Relaxed structures: Fd-3m MgCu2(100) on Fm-3m TiN(100)

2 cells of MgCu2(100) on 5 of TiN(100), with [010] along [01-3]; the film is strained by −3.6% and −3.6% in the plane and +3.5% along its normal. The learned potential PET-MAD placed the film on the substrate, for up to three pairs of terminations. DFT then relaxed up to 6 Å on each side of the interface, with the rest of the substrate held and the rest of the film rigid, and the same atoms of each slab alone.

The strained slab of Fd-3m MgCu2(100) alone (28 Cu and 14 Mg atoms), relaxed in r2SCAN+rVV10:
42
Lattice="2.9929 5.9858 0 -5.9858 2.9929 0 0 0 25.6" pbc="T T F"
Cu -0.69 0.657 7.094
Cu -4.476 4.383 7.093
Cu -2.187 5.146 7.094
Cu 0.013 5.88 7.093
Mg -0.339 3.268 7.719
Mg -1.835 7.757 7.719
Cu -2.211 1.403 8.78
Cu -2.956 3.637 8.781
Cu 1.534 5.133 8.781
Cu -3.708 5.893 8.78
Mg 0.409 1.023 9.652
Mg -1.087 5.512 9.652
Cu -3.71 2.144 10.544
Cu -1.457 2.895 10.545
Cu 0.779 3.64 10.544
Cu -2.954 7.384 10.545
Mg -3.332 4.764 11.426
Mg 1.158 6.26 11.426
Cu 0.036 2.145 12.344
Cu -5.202 2.893 12.344
Cu -0.713 4.389 12.344
Cu -1.461 6.634 12.344
Mg -2.584 2.519 13.212
Mg 1.906 4.015 13.212
Cu -0.715 0.648 14.112
Cu -4.451 4.392 14.111
Cu -2.211 5.137 14.112
Cu 0.038 5.888 14.111
Mg -0.339 3.267 14.983
Mg -1.835 7.756 14.983
Cu -2.211 1.402 15.89
Cu -2.96 3.641 15.892
Cu 1.529 5.138 15.892
Cu -3.708 5.891 15.89
Mg 0.406 1.024 16.746
Mg -1.09 5.513 16.746
Cu -3.72 2.143 17.671
Cu -1.45 2.901 17.671
Cu 0.77 3.64 17.671
Cu -2.946 7.39 17.671
Mg -3.338 4.765 18.49
Mg 1.151 6.261 18.49

The interface (28 Cu, 14 Mg, 30 N and 30 Ti atoms), relaxed in r2SCAN+rVV10:
102
Lattice="2.9929 5.9858 0 -5.9858 2.9929 0 0 0 38.4" pbc="T T F"
N -5.984 2.993 7.282
N -2.991 2.993 7.282
N 0.001 2.993 7.282
N -2.991 5.985 7.282
N 0.001 5.985 7.282
Ti -1.496 1.494 7.465
Ti -4.489 4.487 7.465
Ti -1.496 4.487 7.465
Ti 1.497 4.487 7.465
Ti -1.496 7.48 7.465
N -1.497 1.495 9.446
N -4.49 4.488 9.446
N -1.497 4.488 9.446
N 1.496 4.488 9.446
N -1.497 7.481 9.446
Ti -2.995 2.991 9.466
Ti -0.002 2.991 9.466
Ti -2.995 5.984 9.466
Ti -0.002 5.984 9.466
Ti 2.991 5.984 9.466
Ti -1.499 1.496 11.546
Ti -4.492 4.489 11.546
Ti -1.499 4.489 11.546
Ti 1.494 4.489 11.546
Ti -1.499 7.482 11.546
N -2.993 2.992 11.575
N 0 2.992 11.575
N -2.993 5.984 11.575
N 0 5.985 11.575
N 2.992 5.984 11.575
N -1.498 7.482 13.643
N -1.497 1.496 13.659
Ti -2.995 2.994 13.682
Ti -0.001 2.993 13.687
N -4.492 4.491 13.654
N -1.496 4.487 13.654
N 1.495 4.489 13.659
Ti -2.994 5.984 13.682
Ti 0.001 5.986 13.682
Ti 2.989 5.985 13.682
Ti -1.498 7.482 15.749
N -0.004 0.001 15.814
Ti -1.514 1.474 15.796
N -2.992 2.999 15.768
N -0.001 2.993 15.812
Ti -4.522 4.488 15.758
Ti -1.466 4.491 15.758
Ti 1.512 4.512 15.796
N -2.997 5.979 15.768
N 0.001 5.984 15.814
Ti -3.039 3.021 17.751
Ti -0.001 2.993 17.841
Ti -2.949 5.957 17.75
N -1.516 1.517 17.917
Ti -5.945 2.994 17.884
N -4.485 4.486 17.918
N -1.503 4.493 17.917
N 1.513 4.469 17.916
Ti -0.042 5.985 17.885
N -1.498 7.482 17.864
Mg -1.899 1.809 19.965
Mg 1.897 4.18 19.965
Cu -4.23 4.441 19.974
Cu -1.752 4.538 19.971
Cu -0.132 0.366 20.892
Cu 0.132 5.624 20.894
Mg -1.496 7.484 21.45
Mg 0 2.995 21.669
Cu -2.644 3.379 22.084
Cu -3.341 5.604 22.085
Cu -1.852 1.134 22.496
Cu 1.853 4.856 22.495
Mg -5.201 3.735 23.349
Mg -0.783 5.249 23.35
Cu -3.385 1.937 24.143
Cu -2.599 7.048 24.143
Cu -1.147 2.681 24.176
Cu 1.149 3.311 24.176
Mg -2.992 4.492 25.081
Mg 1.498 5.989 25.083
Cu 0.375 1.874 25.975
Cu -4.862 2.622 25.975
Cu -0.373 4.118 25.975
Cu -1.121 6.363 25.975
Mg -2.244 2.248 26.845
Mg -3.74 6.737 26.845
Cu -0.372 0.378 27.746
Cu -4.115 4.119 27.746
Cu -1.868 4.868 27.746
Cu 0.374 5.615 27.746
Mg 0.001 2.995 28.631
Mg -1.495 7.484 28.631
Cu -1.87 1.124 29.508
Cu -2.62 3.375 29.507
Cu 1.87 4.871 29.507
Cu -3.366 5.614 29.508
Mg -5.237 3.748 30.529
Mg -0.748 5.244 30.529
Cu -3.388 1.87 31.204
Cu -1.096 2.633 31.201
Cu 1.101 3.367 31.204
Cu -2.592 7.122 31.201

The strained slab of Fd-3m MgCu2(100) alone (28 Cu and 14 Mg atoms), relaxed in r2SCAN+rVV10:
42
Lattice="2.9929 5.9858 0 -5.9858 2.9929 0 0 0 25.6" pbc="T T F"
Mg -2.239 2.251 7.076
Mg -3.733 6.74 7.076
Cu -0.348 0.387 7.903
Cu -4.127 4.116 7.901
Cu -1.844 4.876 7.903
Cu 0.363 5.612 7.901
Mg 0.007 2.999 8.823
Mg -1.49 7.487 8.825
Cu -1.865 1.128 9.68
Cu -2.613 3.372 9.679
Cu 1.876 4.868 9.679
Cu -3.361 5.617 9.68
Mg -5.232 3.747 10.584
Mg -0.743 5.242 10.585
Cu -3.363 1.875 11.468
Cu -1.117 2.624 11.469
Cu 1.126 3.372 11.468
Cu -2.613 7.114 11.469
Mg -2.988 4.495 12.357
Mg 1.502 5.991 12.356
Cu 0.379 1.876 13.263
Cu -4.859 2.624 13.263
Cu -0.369 4.121 13.263
Cu -1.117 6.365 13.263
Mg -2.24 2.25 14.133
Mg -3.737 6.739 14.133
Cu -0.368 0.381 15.033
Cu -4.112 4.121 15.034
Cu -1.864 4.87 15.033
Cu 0.378 5.617 15.034
Mg 0.005 2.997 15.918
Mg -1.491 7.487 15.918
Cu -1.866 1.126 16.795
Cu -2.616 3.377 16.794
Cu 1.874 4.874 16.794
Cu -3.362 5.616 16.795
Mg -5.233 3.75 17.816
Mg -0.744 5.246 17.816
Cu -3.384 1.873 18.491
Cu -1.092 2.635 18.488
Cu 1.105 3.369 18.491
Cu -2.588 7.125 18.488
